Relaxed structures from a DFT study of these cases:
- Cl on S's site with added H near the interface of amorphous HfO2 on monolayer MoS2
- Cl on S's site near the interface of amorphous HfO2 on monolayer MoS2

They can include metastable forms and reference structures, such as a clean host or a free molecule. Learned potentials proposed many of the starting structures, and made any amorphous part.

A periodic cell (ClH9Hf46Mo16O96S31, charge +2), relaxed in HSE06+D3(BJ):
199
Lattice="12.6898 0 0 0 10.9897 0 0 0 19.6023" pbc="T T T"
S 1.332 1.653 1.509
S 7.652 1.655 1.518
S 10.844 1.67 1.524
S 2.928 4.42 1.542
S 6.064 4.405 1.531
S 9.259 4.378 1.532
S 12.433 4.387 1.516
S 1.33 7.149 1.498
S 7.659 7.143 1.494
S 10.845 7.122 1.478
S 4.484 7.186 1.536
S 2.91 9.938 1.504
S 6.083 9.945 1.524
S 9.259 9.93 1.489
S 12.444 9.908 1.463
S 4.49 1.681 1.569
Mo 9.253 0.749 3.047
Mo 12.428 0.73 3.038
Mo 9.25 6.233 3.031
Mo 12.434 6.232 3.035
Mo 1.323 8.985 3.023
Mo 7.67 8.982 3.02
Mo 10.858 8.974 2.99
Mo 6.097 0.75 3.078
Mo 2.883 0.751 3.068
Mo 1.332 3.485 3.061
Mo 4.498 3.525 3.085
Mo 7.658 3.488 3.06
Mo 10.85 3.487 3.076
Mo 2.907 6.257 3.065
Mo 6.082 6.253 3.053
Mo 4.497 9.019 3.053
S 10.835 7.158 4.544
S 9.275 9.865 4.517
S 12.425 9.871 4.542
S 10.839 1.633 4.601
S 1.284 1.65 4.578
S 7.683 1.662 4.603
S 2.904 4.434 4.609
S 6.094 4.442 4.599
S 9.251 4.416 4.595
S 12.438 4.417 4.598
S 1.314 7.167 4.581
S 4.502 7.182 4.593
S 7.678 7.166 4.573
S 2.883 9.903 4.58
S 6.113 9.893 4.584
Cl 4.49 1.671 4.682
H 4.71 8.998 6.636
H 9.001 10.09 6.707
H 11.274 7.228 7.042
O 2.452 1.814 7.128
H 9.196 3.326 7.148
H 6.366 5.349 7.446
O 12.165 7.332 7.389
O 11.991 10.582 7.374
O 9.211 10.726 7.391
O 4.479 9.422 7.465
Hf 10.789 1.124 7.637
O 12.198 2.435 7.575
O 6.711 6.245 7.567
O 3.632 6.61 7.593
O 5.321 3.785 7.719
O 1.643 4.591 7.651
O 9.124 2.731 7.907
O 1.948 9.54 7.878
Hf 3.085 0.251 8.088
O 5.116 0.915 8.098
Hf 3.647 4.739 8.226
Hf 1.242 2.694 8.443
O 11.05 4.88 8.361
Hf 12.644 9.112 8.441
O 7.484 8.967 8.485
Hf 0.128 5.661 8.588
Hf 6.505 2.488 8.681
Hf 3.253 8.092 8.798
Hf 5.899 10.177 8.94
O 1.313 7.354 9.11
O 7.411 0.626 9.244
Hf 7.175 7.049 9.263
O 1.577 0.917 9.447
O 9.067 6.315 9.41
O 10.682 8.763 9.379
Hf 9.065 9.996 9.422
O 10.473 0.627 9.501
O 3.087 3.162 9.525
O 7.471 4.182 9.524
Hf 9.593 4.318 9.587
O 5.255 7.913 9.649
O 3.842 10.254 9.747
O 0.719 4.108 10.045
O 3.583 5.55 10.089
O 12.139 6.411 10.404
O 0.492 9.567 10.362
O 5.862 2.432 10.536
O 11.089 3.118 10.6
O 8.446 8.459 10.816
Hf 10.175 7.262 10.922
O 3.04 8.045 10.932
O 6.102 10.269 10.919
O 6.553 6.104 11.048
O 8.489 2.562 11.104
Hf 0.871 7.724 11.216
Hf 1.038 0.381 11.312
Hf 2.726 3.971 11.338
O 8.828 10.874 11.315
Hf 10.222 1.516 11.364
O 10.203 5.256 11.389
Hf 4.629 6.668 11.414
Hf 7.028 0.999 11.522
Hf 6.819 4.077 11.544
Hf 12.124 4.606 11.672
Hf 4.184 9.906 11.726
O 1.429 5.527 11.958
O 1.722 2.217 12.056
O 11.617 8.143 12.096
O 11.97 0.663 12.215
O 4.797 4.43 12.151
O 2.241 10.279 12.389
O 5.28 8.401 12.489
Hf 8.208 9.255 12.741
O 4.763 0.49 12.789
O 8.141 4.636 13.049
O 9.233 7.355 12.98
O 6.753 2.451 13.07
O 1.459 7.902 13.072
O 9.787 1.66 13.339
O 3.708 6.501 13.283
O 7.27 10.912 13.323
O 12.277 3.528 13.37
O 9.926 9.759 13.502
O 2.716 3.991 13.583
O 12.158 6.103 13.672
Hf 1.727 6.052 14.024
Hf 11.02 7.917 14.036
Hf 1.289 2.561 14.135
Hf 11.113 0.291 14.183
O 5.988 5.914 14.211
Hf 8.491 2.989 14.3
Hf 5.842 0.853 14.425
Hf 4.56 4.462 14.409
Hf 8.035 6.253 14.404
Hf 5.024 7.72 14.386
O 7.167 8.284 14.412
Hf 1.606 9.432 14.385
O 12.246 9.555 14.504
O 1.682 0.508 14.619
O 3.547 9.069 14.838
O 4.7 2.463 15.07
O 9.982 6.179 15.142
Hf 11.528 4.756 15.204
O 12.415 1.698 15.346
O 0.894 4.507 15.314
O 1.339 7.508 15.398
O 7.45 1.774 15.54
O 10.155 3.244 15.471
O 7.819 4.517 15.532
O 3.334 5.679 15.533
O 5.668 10.255 15.65
O 10.131 0.503 15.844
O 9.952 8.704 15.905
O 2.226 2.555 16.089
O 5.207 7.759 16.401
O 11.975 6.48 16.466
O 7.817 6.927 16.498
O 5.258 4.449 16.59
Hf 7.042 8.888 16.588
O 1.621 9.647 16.619
Hf 1.249 0.688 16.7
Hf 3.856 9.473 16.859
Hf 11.197 2.048 17.041
Hf 4.21 2.429 17.067
Hf 10.165 7.099 17.122
O 11.812 4.03 17.17
O 8.046 10.493 17.205
O 3.309 0.497 17.278
Hf 1.198 3.942 17.287
Hf 7.167 5.045 17.33
Hf 0.805 7.682 17.268
O 12.045 0.091 17.415
Hf 10.237 10.156 17.394
Hf 7.715 1.532 17.497
Hf 3.757 5.923 17.468
O 3.019 7.872 17.812
O 5.768 1.532 17.907
O 1.604 5.869 17.89
O 0.534 2.168 18.008
O 11.62 8.427 17.961
O 3.218 3.93 18.062
O 5.61 9.441 18.148
O 9.717 1.256 18.209
O 7.775 3.412 18.159
O 9.147 5.633 18.221
O 8.991 8.492 18.304
O 5.622 6.049 18.542
H 5.793 10.334 18.467
H 9.529 4.829 18.579
H 5.78 6.901 18.956
H 8.862 8.27 19.225

A periodic cell (ClH9Hf46Mo16O96S31, charge +1, net moment 1 μB), relaxed in HSE06+D3(BJ):
199
Lattice="12.6898 0 0 0 10.9897 0 0 0 19.6023" pbc="T T T"
S 1.389 1.405 1.519
S 7.742 1.441 1.457
S 10.908 1.434 1.506
S 2.982 4.175 1.545
S 6.101 4.17 1.529
S 9.314 4.157 1.505
S 12.492 4.164 1.496
S 1.382 6.921 1.502
S 4.522 6.937 1.548
S 7.703 6.9 1.491
S 10.895 6.901 1.473
S 6.125 9.628 1.497
S 2.967 9.689 1.519
S 9.31 9.684 1.498
S 12.494 9.672 1.472
S 4.549 1.429 1.569
Mo 6.2 0.476 2.966
Mo 9.306 0.525 3.02
Mo 12.464 0.491 3.041
Mo 7.714 3.264 3.034
Mo 10.903 3.26 3.047
Mo 9.302 5.999 3.019
Mo 12.48 6.001 3.026
Mo 7.714 8.731 3.02
Mo 10.909 8.741 2.998
Mo 1.372 8.753 3.033
Mo 2.944 0.499 3.08
Mo 1.377 3.259 3.052
Mo 4.543 3.28 3.097
Mo 2.952 6.014 3.069
Mo 6.127 6.008 3.056
Mo 4.535 8.758 3.071
S 10.88 6.918 4.538
S 9.313 9.646 4.514
S 1.325 1.411 4.552
S 7.71 1.424 4.558
S 10.866 1.419 4.578
S 2.945 4.203 4.608
S 6.157 4.19 4.593
S 9.304 4.18 4.571
S 12.479 4.188 4.579
S 1.356 6.928 4.582
S 4.547 6.927 4.605
S 7.73 6.922 4.571
S 2.94 9.649 4.598
S 12.47 9.638 4.55
S 6.154 9.677 4.574
Cl 4.422 1.494 4.794
H 2.135 1.965 6.349
H 9.027 10.119 6.671
H 11.295 7.466 6.887
O 2.461 2.122 7.245
H 9.016 3.423 7.15
O 12.136 7.545 7.345
O 11.88 10.683 7.252
O 12.075 2.56 7.398
H 6.272 5.444 7.441
O 9.137 10.786 7.353
Hf 10.696 1.207 7.544
O 6.7 6.303 7.562
O 1.539 4.751 7.671
O 3.581 6.624 7.663
O 5.279 3.88 7.816
O 8.956 2.824 7.907
O 4.258 9.83 7.886
O 1.881 9.826 7.995
O 5.113 1.103 8.293
Hf 3.557 4.742 8.307
Hf 3.079 0.506 8.431
O 11.004 5.013 8.363
Hf 12.617 9.319 8.411
Hf 0.925 2.936 8.545
O 7.534 8.994 8.503
Hf 0.059 5.883 8.578
Hf 6.561 2.609 8.684
Hf 3.213 8.235 8.656
Hf 5.957 10.225 8.878
O 1.247 7.566 9.068
O 7.462 0.684 9.252
O 1.076 1.119 9.327
Hf 7.181 7.057 9.267
O 10.448 0.73 9.438
O 9.081 6.428 9.446
O 10.687 8.855 9.405
Hf 9.083 10.067 9.411
O 2.909 3.172 9.581
O 7.47 4.369 9.572
Hf 9.598 4.408 9.629
O 5.266 8.082 9.577
O 0.519 4.316 9.952
O 3.686 5.505 10.196
O 3.162 0.159 10.373
O 0.403 9.738 10.364
O 5.932 2.539 10.545
O 12.183 6.574 10.469
O 11.105 3.201 10.612
O 3.03 8.271 10.765
O 5.769 10.57 10.807
O 8.437 8.547 10.861
O 8.542 2.645 11.039
Hf 10.196 7.36 10.951
O 6.468 6.208 11.078
Hf 1.146 0.506 11.24
Hf 0.843 7.982 11.197
Hf 10.292 1.57 11.339
Hf 4.595 6.966 11.303
O 8.861 10.936 11.316
Hf 7.093 1.066 11.45
O 10.239 5.355 11.39
Hf 2.953 3.964 11.502
Hf 6.839 4.157 11.581
Hf 12.17 4.705 11.714
Hf 4.042 10.179 11.922
O 1.507 5.366 12.008
O 1.791 2.283 12.115
O 11.618 8.279 12.139
O 12.033 0.761 12.212
O 4.886 4.226 12.314
O 5.216 8.578 12.499
O 2.052 10.208 12.495
Hf 8.255 9.296 12.78
O 9.27 7.399 13.001
O 1.491 7.86 13.044
O 4.535 0.626 13.082
O 6.859 2.427 13.061
O 8.191 4.675 13.053
O 3.751 6.533 13.138
O 7.124 10.874 13.189
O 9.806 1.692 13.313
O 12.299 3.561 13.394
O 9.945 9.832 13.54
O 12.169 6.128 13.634
O 2.8 3.997 13.707
Hf 1.8 6.059 14.002
Hf 11.046 7.947 14.07
Hf 11.176 0.354 14.155
Hf 1.321 2.584 14.168
O 6.026 5.946 14.199
Hf 8.542 3.019 14.307
Hf 5.02 7.725 14.35
Hf 8.059 6.287 14.414
O 7.18 8.312 14.401
Hf 1.594 9.431 14.404
Hf 5.913 0.891 14.475
Hf 4.654 4.456 14.473
O 12.25 9.586 14.545
O 1.693 0.521 14.675
O 3.559 9.093 14.83
O 10.005 6.179 15.144
O 4.798 2.492 15.167
Hf 11.571 4.778 15.192
O 0.944 4.552 15.328
O 12.447 1.749 15.365
O 1.351 7.521 15.383
O 10.194 3.274 15.473
O 7.816 4.535 15.526
O 3.452 5.837 15.473
O 7.532 1.79 15.56
O 5.709 10.301 15.677
O 10.192 0.533 15.828
O 9.959 8.707 15.888
O 2.259 2.574 16.12
O 11.995 6.528 16.432
O 5.24 7.805 16.371
O 7.848 6.939 16.486
O 5.288 4.511 16.609
Hf 7.069 8.903 16.596
O 1.644 9.66 16.644
Hf 1.277 0.705 16.726
Hf 3.892 9.499 16.849
Hf 11.232 2.079 17.052
Hf 4.231 2.434 17.12
Hf 10.184 7.113 17.122
O 11.843 4.07 17.168
O 8.083 10.523 17.171
O 3.336 0.516 17.31
Hf 1.226 3.97 17.302
Hf 7.205 5.073 17.342
Hf 0.829 7.712 17.257
O 12.074 0.116 17.426
Hf 10.264 10.182 17.365
Hf 7.751 1.55 17.533
Hf 3.804 5.977 17.453
O 3.062 7.903 17.805
O 5.803 1.558 17.94
O 1.637 5.908 17.855
O 11.625 8.448 17.946
O 0.55 2.2 18.022
O 3.25 3.985 18.049
O 5.64 9.456 18.14
O 9.749 1.267 18.203
O 7.82 3.436 18.152
O 9.174 5.655 18.227
O 8.978 8.511 18.26
O 5.667 6.085 18.523
H 5.82 10.336 18.493
H 9.545 4.87 18.636
H 5.827 6.876 19.043
H 8.856 8.369 19.199

A periodic cell (ClH9Hf46Mo16O96S31, charge +1, net moment 1 μB), relaxed in HSE06+D3(BJ):
199
Lattice="12.6898 0 0 0 10.9897 0 0 0 19.6023" pbc="T T T"
S 1.407 1.61 1.52
S 7.758 1.637 1.469
S 10.926 1.633 1.514
S 9.334 4.34 1.525
S 12.505 4.349 1.517
S 6.125 4.355 1.542
S 1.396 7.108 1.507
S 4.54 7.131 1.548
S 7.722 7.082 1.49
S 10.913 7.081 1.478
S 6.14 9.835 1.49
S 2.977 9.892 1.522
S 9.33 9.88 1.479
S 12.515 9.866 1.468
S 4.562 1.63 1.573
S 2.995 4.367 1.555
Mo 6.211 0.673 2.973
Mo 9.326 0.712 3.021
Mo 12.492 0.69 3.038
Mo 9.319 6.187 3.028
Mo 12.497 6.191 3.038
Mo 1.386 8.944 3.033
Mo 7.733 8.923 3.005
Mo 10.924 8.932 2.987
Mo 2.948 0.709 3.087
Mo 1.393 3.445 3.069
Mo 10.918 3.446 3.07
Mo 4.559 3.477 3.104
Mo 7.733 3.455 3.053
Mo 2.967 6.207 3.074
Mo 6.145 6.201 3.058
Mo 4.552 8.957 3.064
S 10.896 7.119 4.54
S 9.33 9.831 4.498
S 12.484 9.832 4.544
S 1.337 1.609 4.582
S 7.73 1.607 4.568
S 10.892 1.591 4.596
S 2.963 4.393 4.621
S 6.171 4.389 4.601
S 9.32 4.373 4.59
S 12.498 4.377 4.599
S 1.374 7.122 4.587
S 4.565 7.125 4.602
S 7.745 7.122 4.569
S 2.949 9.855 4.589
S 6.178 9.868 4.562
Cl 4.44 1.694 4.788
H 4.699 9.074 6.617
H 8.97 10.106 6.678
H 11.335 7.26 6.931
H 9.106 3.328 7.137
O 2.422 1.842 7.165
H 6.337 5.367 7.433
O 12.177 7.354 7.387
O 11.978 10.606 7.384
O 9.192 10.718 7.382
O 4.464 9.444 7.472
Hf 10.76 1.135 7.601
O 12.159 2.454 7.611
O 6.681 6.258 7.578
O 3.61 6.615 7.61
O 5.307 3.799 7.739
O 1.614 4.601 7.671
O 9.054 2.748 7.909
O 1.934 9.561 7.891
Hf 3.075 0.276 8.091
O 5.103 0.938 8.114
Hf 3.623 4.741 8.226
O 11.033 4.895 8.37
Hf 12.634 9.133 8.441
Hf 1.207 2.706 8.467
O 7.462 8.976 8.493
Hf 0.108 5.683 8.586
Hf 6.511 2.508 8.672
Hf 3.238 8.108 8.797
Hf 5.882 10.195 8.941
O 1.297 7.37 9.12
O 7.399 0.633 9.244
Hf 7.153 7.059 9.266
O 9.049 6.332 9.411
O 10.669 8.781 9.384
Hf 9.047 10.01 9.41
O 10.434 0.655 9.477
O 1.56 0.928 9.464
O 3.065 3.174 9.54
O 7.449 4.215 9.533
Hf 9.572 4.335 9.589
O 5.234 7.927 9.656
O 3.827 10.274 9.753
O 0.705 4.127 10.066
O 3.564 5.559 10.095
O 12.121 6.429 10.406
O 0.474 9.582 10.369
O 5.859 2.446 10.531
O 11.074 3.138 10.605
O 8.43 8.475 10.818
Hf 10.158 7.282 10.919
O 3.022 8.061 10.934
O 6.086 10.285 10.923
O 8.477 2.578 11.089
O 6.533 6.124 11.059
Hf 0.854 7.74 11.219
Hf 1.025 0.392 11.32
Hf 10.208 1.528 11.348
Hf 2.702 3.99 11.343
O 8.816 10.886 11.311
O 10.183 5.275 11.39
Hf 4.608 6.683 11.415
Hf 7.02 1.015 11.515
Hf 6.797 4.093 11.544
Hf 12.103 4.628 11.678
Hf 4.168 9.921 11.728
O 1.409 5.551 11.967
O 1.706 2.228 12.066
O 11.599 8.157 12.099
O 11.95 0.676 12.207
O 4.779 4.441 12.156
O 2.226 10.288 12.396
O 5.264 8.417 12.491
Hf 8.188 9.268 12.738
O 4.738 0.502 12.796
O 8.125 4.647 13.045
O 9.215 7.369 12.98
O 6.742 2.461 13.065
O 1.441 7.918 13.077
O 9.767 1.676 13.327
O 3.69 6.518 13.284
O 7.253 10.926 13.319
O 12.261 3.545 13.372
O 9.906 9.774 13.497
O 2.694 4.011 13.588
O 12.137 6.119 13.677
Hf 1.708 6.069 14.03
Hf 10.998 7.933 14.038
Hf 1.269 2.577 14.139
Hf 11.091 0.309 14.177
O 5.969 5.931 14.206
Hf 8.472 3 14.298
Hf 5.826 0.863 14.426
Hf 4.54 4.48 14.413
Hf 8.016 6.265 14.4
Hf 5.009 7.738 14.389
O 7.151 8.296 14.411
Hf 1.584 9.446 14.39
O 12.225 9.573 14.498
O 1.662 0.521 14.618
O 3.522 9.074 14.843
O 4.679 2.474 15.063
O 9.963 6.19 15.141
Hf 11.508 4.77 15.209
O 12.394 1.712 15.341
O 0.875 4.525 15.319
O 1.304 7.524 15.403
O 7.433 1.787 15.54
O 10.137 3.257 15.465
O 7.796 4.527 15.522
O 3.314 5.703 15.533
O 5.647 10.256 15.635
O 10.111 0.516 15.835
O 9.933 8.713 15.896
O 2.203 2.57 16.087
O 5.188 7.769 16.404
O 11.949 6.489 16.478
O 7.799 6.932 16.487
O 5.237 4.462 16.572
Hf 7.023 8.893 16.6
O 1.596 9.661 16.621
Hf 1.228 0.702 16.699
Hf 3.836 9.487 16.861
Hf 11.178 2.059 17.04
Hf 4.189 2.445 17.061
Hf 10.138 7.112 17.123
O 11.791 4.04 17.169
O 8.025 10.509 17.181
O 3.289 0.511 17.265
Hf 1.177 3.955 17.293
Hf 7.152 5.054 17.327
Hf 0.778 7.697 17.276
O 12.024 0.102 17.403
Hf 10.212 10.171 17.392
Hf 7.694 1.541 17.503
Hf 3.736 5.941 17.471
O 2.994 7.886 17.806
O 5.745 1.548 17.892
O 1.581 5.885 17.884
O 0.511 2.177 18.001
O 3.196 3.948 18.048
O 11.583 8.446 17.955
O 7.77 3.422 18.139
O 5.585 9.465 18.133
O 9.7 1.256 18.198
O 9.118 5.647 18.215
O 8.938 8.505 18.278
O 5.602 6.021 18.528
H 5.765 10.347 18.481
H 9.492 4.871 18.637
H 5.756 6.777 19.099
H 8.795 8.314 19.206

A periodic cell (ClH9Hf46Mo16O96S31, net moment 2 μB), relaxed in HSE06+D3(BJ):
199
Lattice="12.6898 0 0 0 10.9897 0 0 0 19.6023" pbc="T T T"
S 7.693 1.387 1.479
S 10.857 1.389 1.545
S 2.867 4.129 1.514
S 6.103 4.143 1.483
S 9.277 4.117 1.518
S 12.432 4.113 1.518
S 1.313 6.878 1.499
S 4.466 6.89 1.537
S 7.666 6.869 1.49
S 10.844 6.865 1.49
S 2.906 9.642 1.532
S 6.066 9.597 1.517
S 9.256 9.646 1.523
S 12.434 9.636 1.497
S 1.328 1.354 1.554
S 4.487 1.375 1.579
Mo 6.146 0.448 2.999
Mo 7.677 3.217 3.04
Mo 4.511 3.277 2.99
Mo 2.888 5.961 3.048
Mo 6.087 5.96 3.035
Mo 9.25 5.96 3.03
Mo 12.426 5.956 3.039
Mo 1.312 8.697 3.043
Mo 7.659 8.686 3.03
Mo 10.853 8.699 3.02
Mo 2.88 0.435 3.111
Mo 12.413 0.443 3.077
Mo 9.248 0.482 3.052
Mo 1.306 3.202 3.076
Mo 10.85 3.225 3.073
Mo 4.476 8.702 3.073
S 9.249 9.597 4.536
S 1.276 1.362 4.595
S 7.653 1.397 4.587
S 10.81 1.381 4.607
S 2.932 4.135 4.579
S 6.088 4.127 4.571
S 9.246 4.145 4.587
S 12.427 4.151 4.601
S 1.313 6.868 4.584
S 4.494 6.857 4.582
S 7.666 6.871 4.571
S 10.827 6.874 4.555
S 2.88 9.573 4.609
S 6.097 9.622 4.579
S 12.42 9.583 4.571
Cl 4.353 1.264 4.946
H 2.379 2.137 6.323
H 9.013 10.13 6.657
H 11.359 7.483 6.81
H 8.989 3.428 7.134
O 2.51 2.194 7.275
O 12.16 7.565 7.338
O 11.902 10.714 7.262
O 12.059 2.588 7.42
H 6.276 5.462 7.418
O 9.152 10.777 7.355
Hf 10.695 1.22 7.514
O 6.703 6.316 7.571
O 1.542 4.772 7.671
O 3.595 6.629 7.68
O 5.293 3.893 7.835
O 8.94 2.845 7.906
O 4.275 9.839 7.887
O 1.896 9.837 7.989
O 5.133 1.115 8.3
Hf 3.564 4.743 8.306
Hf 3.1 0.52 8.402
O 11.01 5.036 8.36
Hf 12.634 9.337 8.399
Hf 0.929 2.956 8.53
O 7.548 9.001 8.508
Hf 0.066 5.904 8.57
Hf 6.581 2.624 8.677
Hf 3.226 8.248 8.652
Hf 5.973 10.238 8.872
O 1.259 7.581 9.072
O 7.479 0.693 9.251
O 1.105 1.139 9.307
Hf 7.192 7.065 9.267
O 10.445 0.751 9.422
O 9.095 6.446 9.447
O 10.706 8.87 9.408
Hf 9.1 10.079 9.403
O 2.914 3.203 9.605
O 7.483 4.392 9.577
Hf 9.61 4.424 9.622
O 5.282 8.097 9.579
O 0.52 4.331 9.943
O 3.706 5.522 10.199
O 3.181 0.172 10.351
O 0.419 9.76 10.356
O 5.953 2.552 10.543
O 12.197 6.591 10.469
O 11.116 3.218 10.61
O 3.044 8.291 10.761
O 5.788 10.581 10.803
Hf 10.211 7.376 10.948
O 8.454 8.561 10.864
O 8.557 2.657 11.031
O 6.483 6.225 11.085
Hf 1.169 0.529 11.222
Hf 0.855 8.003 11.191
Hf 10.306 1.581 11.324
Hf 4.61 6.985 11.297
O 8.877 10.948 11.314
Hf 7.11 1.078 11.443
O 10.252 5.371 11.387
Hf 2.975 3.987 11.506
Hf 6.856 4.169 11.58
Hf 12.183 4.72 11.706
Hf 4.057 10.196 11.908
O 1.519 5.381 12.006
O 1.81 2.298 12.115
O 11.635 8.297 12.136
O 12.052 0.779 12.194
O 4.907 4.232 12.319
O 5.225 8.598 12.499
O 2.067 10.231 12.485
Hf 8.273 9.311 12.779
O 8.21 4.686 13.05
O 9.29 7.414 13.002
O 1.512 7.879 13.037
O 4.554 0.638 13.074
O 6.88 2.437 13.058
O 3.766 6.544 13.13
O 7.141 10.887 13.186
O 9.824 1.708 13.303
O 12.317 3.58 13.389
O 9.963 9.848 13.534
O 12.187 6.147 13.634
O 2.816 4.017 13.711
Hf 1.814 6.078 13.999
Hf 11.196 0.374 14.143
Hf 11.064 7.964 14.069
Hf 1.337 2.602 14.163
O 6.044 5.962 14.191
Hf 8.559 3.03 14.305
Hf 5.034 7.737 14.347
Hf 8.077 6.301 14.412
O 7.196 8.324 14.397
Hf 1.612 9.45 14.397
Hf 5.93 0.904 14.472
Hf 4.671 4.474 14.474
O 12.269 9.606 14.533
O 1.712 0.539 14.668
O 3.573 9.106 14.828
O 10.023 6.191 15.143
O 4.812 2.505 15.159
Hf 11.588 4.794 15.191
O 0.961 4.571 15.326
O 12.463 1.765 15.355
O 1.356 7.541 15.377
O 10.212 3.287 15.466
O 7.832 4.549 15.518
O 3.474 5.867 15.467
O 7.549 1.801 15.558
O 5.723 10.313 15.671
O 10.212 0.546 15.813
O 9.985 8.716 15.877
O 2.272 2.591 16.113
O 12.011 6.536 16.438
O 5.255 7.819 16.365
O 7.869 6.951 16.481
O 5.308 4.529 16.591
Hf 7.082 8.91 16.602
O 1.659 9.678 16.635
Hf 1.295 0.722 16.72
Hf 3.909 9.517 16.847
Hf 11.249 2.091 17.047
Hf 4.248 2.451 17.114
Hf 10.203 7.127 17.125
O 8.101 10.533 17.147
O 11.86 4.081 17.161
O 3.353 0.532 17.296
Hf 1.244 3.986 17.302
Hf 7.23 5.082 17.342
Hf 0.847 7.729 17.257
O 12.093 0.13 17.41
Hf 10.282 10.196 17.356
Hf 7.764 1.555 17.535
Hf 3.824 5.997 17.453
O 1.657 5.925 17.842
O 3.073 7.921 17.791
O 5.817 1.581 17.928
O 11.642 8.467 17.934
O 0.565 2.212 18.01
O 3.269 4.006 18.029
O 7.856 3.441 18.128
O 5.656 9.459 18.133
O 9.768 1.267 18.188
O 9.19 5.667 18.22
O 8.997 8.531 18.25
O 5.689 6.081 18.504
H 5.833 10.311 18.548
H 9.553 4.908 18.682
H 5.84 6.765 19.161
H 8.887 8.432 19.197
